Relaxed surfaces of SnNi3Cd2 (Cm)

Miller indices refer to the conventional cell with roughly a = 8.9 Å, b = 5.2 Å, c = 14.2 Å, beta = 102.1°. A slab's termination, or an adsorbate's site, needn't be the most stable one. Unless it was free, the lattice is the bulk crystal's, which may come from another functional.

A (001) slab (12 Cd, 18 Ni and 6 Sn atoms), relaxed in RPBE with the first 15 atoms held:
36
Lattice="5.2982 0 0 -0.0644 9.1393 0 0 0 28.2428" pbc="T T F"
Cd 2.783 6.553 5.211
Cd 0.137 5.979 7.104
Cd 2.819 1.424 7.343
Cd 0.158 2.968 8.46
Cd 2.772 7.526 8.492
Cd 2.806 4.457 8.583
Cd 0.122 9.036 8.566
Sn 2.826 1.416 10.807
Ni 0.18 1.468 10.845
Ni 1.442 3.672 10.845
Ni 4.171 3.68 10.847
Sn 0.145 5.985 10.807
Ni 2.797 6.037 10.845
Ni 1.49 8.249 10.847
Ni 4.059 8.241 10.845
Ni 1.443 2.209 13.013
Ni 4.202 2.207 13.012
Ni 0.16 4.399 13.012
Sn 2.808 4.461 13.024
Ni 1.525 6.77 13.024
Ni 4.057 6.772 13.026
Sn 0.127 9.026 13.007
Ni 2.777 8.96 13.024
Ni 0.174 1.445 15.174
Sn 2.824 1.419 15.203
Ni 1.442 3.683 15.19
Ni 4.177 3.682 15.19
Sn 0.143 5.985 15.222
Ni 2.792 6.023 15.229
Ni 1.473 8.254 15.2
Ni 4.083 8.257 15.2
Cd 0.161 2.946 17.542
Cd 2.808 4.444 17.451
Cd 2.78 7.512 17.534
Cd 0.129 9.045 17.467
Cd 2.824 1.432 18.656

A (001) slab (12 Cd, 18 Ni and 6 Sn atoms), relaxed in RPBE with the first 21 atoms held:
36
Lattice="5.2982 0 0 -0.0644 9.1393 0 0 0 28.2428" pbc="T T F"
Cd 2.835 1.427 7.062
Cd 0.169 2.949 8.204
Cd 2.789 7.499 8.22
Cd 2.821 4.45 8.27
Cd 0.143 9.03 8.257
Ni 0.174 1.419 10.541
Sn 2.825 1.416 10.492
Ni 1.481 3.701 10.541
Sn 0.144 5.986 10.492
Ni 2.791 5.989 10.541
Ni 4.098 8.271 10.541
Ni 4.157 3.688 10.554
Ni 1.475 8.257 10.554
Ni 1.447 2.206 12.699
Ni 4.203 2.203 12.712
Ni 0.163 4.4 12.712
Sn 2.81 4.459 12.748
Ni 1.521 6.772 12.712
Ni 4.064 6.775 12.699
Sn 0.128 9.029 12.748
Ni 2.78 8.969 12.712
Ni 0.176 1.447 14.921
Sn 2.823 1.42 14.888
Ni 1.448 3.681 14.901
Ni 4.175 3.679 14.902
Sn 0.142 5.987 14.897
Ni 2.792 6.022 14.917
Ni 1.481 8.255 14.911
Ni 4.075 8.257 14.909
Cd 2.811 4.449 17.168
Cd 2.777 7.524 17.249
Cd 0.126 9.03 17.198
Cd 0.164 2.965 17.281
Cd 2.824 1.42 18.38
Cd 0.136 5.976 18.62
Cd 2.783 6.498 20.533

A (001) slab with H added as an adsorbate (24 Cd, 1 H, 36 Ni and 12 Sn atoms), relaxed in RPBE with the first 30 atoms held:
73
Lattice="5.2338 9.1393 0 -5.3626 9.1393 0 0 0 28.2428" pbc="T T F"
Cd -2.515 6.553 5.211
Cd 2.783 6.553 5.211
Cd 0.137 5.979 7.104
Cd 0.073 15.118 7.104
Cd -2.544 10.563 7.343
Cd 2.755 10.563 7.343
Cd 0.158 2.968 8.46
Cd -2.526 7.526 8.492
Cd 2.772 7.526 8.492
Cd 0.094 12.107 8.46
Cd -2.492 4.457 8.583
Cd -5.177 9.036 8.566
Cd 0.122 9.036 8.566
Cd -2.557 13.597 8.583
Ni 0.18 1.468 10.845
Ni -1.127 3.68 10.847
Ni 1.442 3.672 10.845
Ni -2.502 6.037 10.845
Sn 0.145 5.985 10.807
Ni 2.797 6.037 10.845
Ni -3.808 8.249 10.847
Ni -1.239 8.241 10.845
Ni 1.49 8.249 10.847
Ni 4.059 8.241 10.845
Sn -2.537 10.555 10.807
Ni 0.115 10.607 10.845
Sn 2.761 10.555 10.807
Ni -1.191 12.819 10.847
Ni 1.377 12.811 10.845
Sn 0.08 15.125 10.807
Ni -1.099 2.205 13.014
Ni 0.158 4.398 13.016
Sn -2.491 4.461 12.984
Ni -3.776 6.772 13.025
Ni -1.24 6.774 13.027
Ni 1.525 6.771 13.025
Sn -5.17 9.027 13.017
Ni -2.522 8.96 13.025
Sn 0.124 9.027 13.017
Ni 2.777 8.958 13.02
Ni -1.158 11.348 13.014
Ni 1.381 11.345 13.015
Ni -3.923 11.35 13.016
Ni 0.095 13.537 13.016
Sn -2.555 13.6 13.032
Ni -1.306 15.912 13.027
Ni 0.167 1.455 15.185
Ni -1.16 3.696 15.201
Ni 1.424 3.677 15.201
Ni -2.506 5.99 15.226
Sn 0.146 5.984 15.227
Ni 2.792 6.013 15.236
Ni -3.816 8.239 15.22
Ni -1.224 8.241 15.22
Ni 1.473 8.248 15.199
Ni 4.083 8.251 15.2
Sn 2.759 10.546 15.204
Sn -2.539 10.554 15.197
Ni 0.116 10.593 15.186
Ni -1.169 12.813 15.202
Ni 1.414 12.834 15.2
Sn 0.076 15.123 15.227
H -2.494 4.443 15.943
Cd -2.555 13.551 17.444
Cd 0.067 3.003 17.543
Cd 2.78 7.505 17.532
Cd -5.157 9.063 17.463
Cd 0.117 9.061 17.463
Cd 0.189 12.142 17.543
Cd -2.517 7.424 17.559
Cd -2.493 4.584 18.441
Cd 2.76 10.507 18.671
Cd -2.535 10.565 18.66

A (001) slab with H added as an adsorbate (24 Cd, 1 H, 36 Ni and 12 Sn atoms), relaxed in RPBE with the first 30 atoms held:
73
Lattice="5.2338 9.1393 0 -5.3626 9.1393 0 0 0 28.2428" pbc="T T F"
Cd -2.515 6.553 5.211
Cd 2.783 6.553 5.211
Cd 0.137 5.979 7.104
Cd 0.073 15.118 7.104
Cd -2.544 10.563 7.343
Cd 2.755 10.563 7.343
Cd 0.158 2.968 8.46
Cd -2.526 7.526 8.492
Cd 2.772 7.526 8.492
Cd 0.094 12.107 8.46
Cd -2.492 4.457 8.583
Cd -5.177 9.036 8.566
Cd 0.122 9.036 8.566
Cd -2.557 13.597 8.583
Ni 0.18 1.468 10.845
Ni -1.127 3.68 10.847
Ni 1.442 3.672 10.845
Ni -2.502 6.037 10.845
Sn 0.145 5.985 10.807
Ni 2.797 6.037 10.845
Ni -3.808 8.249 10.847
Ni -1.239 8.241 10.845
Ni 1.49 8.249 10.847
Ni 4.059 8.241 10.845
Sn -2.537 10.555 10.807
Ni 0.115 10.607 10.845
Sn 2.761 10.555 10.807
Ni -1.191 12.819 10.847
Ni 1.377 12.811 10.845
Sn 0.08 15.125 10.807
Ni -1.103 2.201 12.995
Ni 0.159 4.402 12.994
Sn -2.497 4.465 13.016
Ni -3.774 6.77 13.033
Ni -1.242 6.774 13.029
Ni 1.525 6.772 13.027
Sn -5.172 9.021 13.004
Ni -2.523 8.962 13.029
Sn 0.126 9.026 13.005
Ni 2.777 8.962 13.029
Ni -3.912 11.341 12.997
Ni -1.162 11.347 13.018
Ni 1.38 11.349 13.019
Ni 0.095 13.534 13.027
Sn -2.549 13.604 13.016
Ni -1.306 15.911 13.035
Ni 0.174 1.421 15.176
Ni -1.143 3.689 15.177
Ni 1.463 3.691 15.176
Ni -2.504 6.009 15.246
Sn 0.143 5.989 15.227
Ni 2.79 6.009 15.245
Ni -3.832 8.255 15.215
Ni -1.214 8.255 15.199
Ni 1.471 8.253 15.199
Ni 4.089 8.257 15.215
Sn -2.533 10.553 15.213
Ni 0.11 10.585 15.17
Sn 2.753 10.553 15.214
Ni -1.201 12.826 15.217
Ni 1.393 12.827 15.216
Sn 0.079 15.122 15.235
H 0.163 2.924 15.893
Cd -2.4 4.413 17.471
Cd -2.518 7.503 17.537
Cd 2.778 7.501 17.538
Cd -5.172 9.13 17.473
Cd 0.128 9.053 17.472
Cd 0.097 12.103 17.544
Cd -2.644 13.552 17.472
Cd 0.164 3.081 18.392
Cd -2.52 10.535 18.664
Cd 2.743 10.533 18.663

A (001) slab with H added as an adsorbate (24 Cd, 1 H, 36 Ni and 12 Sn atoms), relaxed in RPBE with the first 42 atoms held:
73
Lattice="5.2338 9.1393 0 -5.3626 9.1393 0 0 0 28.2428" pbc="T T F"
Cd -2.528 10.566 7.062
Cd 2.77 10.566 7.062
Cd 0.169 2.949 8.204
Cd -2.509 7.499 8.22
Cd 2.789 7.499 8.22
Cd 0.105 12.088 8.204
Cd -2.477 4.45 8.27
Cd -5.155 9.03 8.257
Cd 0.143 9.03 8.257
Cd -2.541 13.589 8.27
Ni 0.174 1.419 10.541
Ni 1.481 3.701 10.541
Ni -2.507 5.989 10.541
Sn 0.144 5.986 10.492
Ni 2.791 5.989 10.541
Ni -1.201 8.271 10.541
Ni 4.098 8.271 10.541
Sn -2.537 10.555 10.492
Ni 0.109 10.559 10.541
Sn 2.761 10.555 10.492
Ni 1.416 12.841 10.541
Sn 0.08 15.125 10.492
Ni -1.141 3.688 10.554
Ni -3.823 8.257 10.554
Ni 1.475 8.257 10.554
Ni -1.206 12.827 10.554
Ni -1.095 2.203 12.712
Ni 0.163 4.4 12.712
Sn -2.489 4.459 12.748
Ni -3.777 6.772 12.712
Ni -1.234 6.775 12.699
Ni 1.521 6.772 12.712
Sn -5.17 9.029 12.748
Ni -2.519 8.969 12.712
Sn 0.128 9.029 12.748
Ni 2.78 8.969 12.712
Ni -3.916 11.345 12.699
Ni -1.16 11.342 12.712
Ni 1.382 11.345 12.699
Ni 0.098 13.539 12.712
Sn -2.553 13.598 12.748
Ni -1.299 15.914 12.699
Ni 0.177 1.449 14.912
Ni -1.129 3.682 14.906
Ni 1.457 3.687 14.921
Ni -2.505 6.021 14.893
Sn 0.147 5.985 14.908
Ni 2.793 6.014 14.897
Ni -3.814 8.249 14.907
Ni 1.486 8.247 14.918
Ni 4.072 8.25 14.917
Ni -1.225 8.252 14.906
Sn -2.539 10.557 14.888
Ni 0.11 10.588 14.911
Sn 2.759 10.556 14.888
Ni -1.197 12.824 14.923
Ni 1.389 12.823 14.904
Sn 0.073 15.124 14.908
Cd -2.489 4.457 17.17
Cd -2.519 7.529 17.245
Cd 2.778 7.51 17.246
Cd -5.166 9.025 17.185
Cd 0.124 9.026 17.185
Cd -2.551 13.595 17.178
Cd 0.149 2.948 17.265
Cd 0.114 12.084 17.264
Cd 2.763 10.537 18.376
Cd -2.539 10.565 18.405
Cd -0.097 5.993 18.586
Cd 0.322 15.112 18.586
Cd 2.793 5.809 19.79
Cd -2.511 6.917 20.874
H 2.79 5.919 21.514

A (001) slab with H added as an adsorbate (24 Cd, 1 H, 36 Ni and 12 Sn atoms), relaxed in RPBE with the first 42 atoms held:
73
Lattice="5.2338 9.1393 0 -5.3626 9.1393 0 0 0 28.2428" pbc="T T F"
Cd -2.528 10.566 7.062
Cd 2.77 10.566 7.062
Cd 0.169 2.949 8.204
Cd -2.509 7.499 8.22
Cd 2.789 7.499 8.22
Cd 0.105 12.088 8.204
Cd -2.477 4.45 8.27
Cd -5.155 9.03 8.257
Cd 0.143 9.03 8.257
Cd -2.541 13.589 8.27
Ni 0.174 1.419 10.541
Ni 1.481 3.701 10.541
Ni -2.507 5.989 10.541
Sn 0.144 5.986 10.492
Ni 2.791 5.989 10.541
Ni -1.201 8.271 10.541
Ni 4.098 8.271 10.541
Sn -2.537 10.555 10.492
Ni 0.109 10.559 10.541
Sn 2.761 10.555 10.492
Ni 1.416 12.841 10.541
Sn 0.08 15.125 10.492
Ni -1.141 3.688 10.554
Ni -3.823 8.257 10.554
Ni 1.475 8.257 10.554
Ni -1.206 12.827 10.554
Ni -1.095 2.203 12.712
Ni 0.163 4.4 12.712
Sn -2.489 4.459 12.748
Ni -3.777 6.772 12.712
Ni -1.234 6.775 12.699
Ni 1.521 6.772 12.712
Sn -5.17 9.029 12.748
Ni -2.519 8.969 12.712
Sn 0.128 9.029 12.748
Ni 2.78 8.969 12.712
Ni -3.916 11.345 12.699
Ni -1.16 11.342 12.712
Ni 1.382 11.345 12.699
Ni 0.098 13.539 12.712
Sn -2.553 13.598 12.748
Ni -1.299 15.914 12.699
Ni 0.175 1.464 14.905
Ni -1.13 3.685 14.897
Ni 1.451 3.686 14.895
Ni -2.507 6.014 14.919
Sn 0.142 5.994 14.905
Ni 2.795 6.013 14.919
Ni -1.247 8.245 14.893
Ni 1.508 8.242 14.898
Ni -3.805 8.252 14.921
Ni 4.067 8.254 14.919
Sn -2.538 10.556 14.921
Ni 0.111 10.603 14.907
Sn 2.759 10.555 14.92
Ni -1.195 12.821 14.903
Ni 1.391 12.824 14.902
Sn 0.078 15.129 14.884
Cd 0.128 9.033 17.084
Cd -2.501 4.449 17.183
Cd -5.166 9.053 17.163
Cd -2.543 13.581 17.18
Cd 0.156 2.964 17.252
Cd -2.542 7.477 17.263
Cd 2.818 7.469 17.258
Cd 0.097 12.083 17.262
Cd 0.083 15.142 18.383
Cd 0.142 5.869 18.451
Cd -2.774 10.923 18.7
Cd 2.94 10.898 18.679
Cd 1.667 8.529 19.822
Cd -1.402 8.631 19.828
H 0.132 8.474 21.026

A (001) slab (24 Cd, 36 Ni and 12 Sn atoms), relaxed in RPBE with the first 30 atoms held:
72
Lattice="5.2338 9.1393 0 -5.3626 9.1393 0 0 0 28.2428" pbc="T T F"
Cd -2.515 6.553 5.211
Cd 2.783 6.553 5.211
Cd 0.137 5.979 7.104
Cd 0.073 15.118 7.104
Cd -2.544 10.563 7.343
Cd 2.755 10.563 7.343
Cd 0.158 2.968 8.46
Cd -2.526 7.526 8.492
Cd 2.772 7.526 8.492
Cd 0.094 12.107 8.46
Cd -2.492 4.457 8.583
Cd -5.177 9.036 8.566
Cd 0.122 9.036 8.566
Cd -2.557 13.597 8.583
Ni 0.18 1.468 10.845
Ni -1.127 3.68 10.847
Ni 1.442 3.672 10.845
Ni -2.502 6.037 10.845
Sn 0.145 5.985 10.807
Ni 2.797 6.037 10.845
Ni -3.808 8.249 10.847
Ni -1.239 8.241 10.845
Ni 1.49 8.249 10.847
Ni 4.059 8.241 10.845
Sn -2.537 10.555 10.807
Ni 0.115 10.607 10.845
Sn 2.761 10.555 10.807
Ni -1.191 12.819 10.847
Ni 1.377 12.811 10.845
Sn 0.08 15.125 10.807
Ni -1.097 2.205 13.011
Ni 0.159 4.396 13.011
Sn -2.491 4.46 13.023
Ni -3.775 6.769 13.024
Ni -1.241 6.771 13.026
Ni 1.524 6.769 13.024
Sn -5.172 9.024 13.008
Ni -2.522 8.96 13.022
Sn 0.126 9.024 13.008
Ni 2.776 8.96 13.022
Ni -3.919 11.346 13.012
Ni -1.161 11.344 13.011
Ni 1.379 11.345 13.012
Ni 0.095 13.535 13.011
Sn -2.555 13.599 13.024
Ni -1.306 15.91 13.025
Ni 0.174 1.44 15.174
Ni -1.123 3.676 15.19
Ni 1.442 3.678 15.19
Ni -2.507 6.017 15.227
Sn 0.143 5.979 15.223
Ni 2.791 6.017 15.227
Ni -3.826 8.249 15.2
Ni 1.473 8.248 15.2
Ni -1.216 8.251 15.201
Ni 4.082 8.251 15.2
Sn -2.539 10.554 15.201
Ni 0.11 10.579 15.174
Sn 2.759 10.554 15.201
Ni -1.187 12.816 15.19
Ni 1.378 12.817 15.189
Sn 0.078 15.118 15.223
Cd -2.49 4.443 17.449
Cd -2.555 13.582 17.45
Cd 0.16 2.942 17.539
Cd -2.519 7.503 17.536
Cd 2.78 7.502 17.535
Cd -5.17 9.038 17.462
Cd 0.129 9.038 17.462
Cd 0.096 12.081 17.539
Cd -2.54 10.569 18.658
Cd 2.758 10.567 18.654
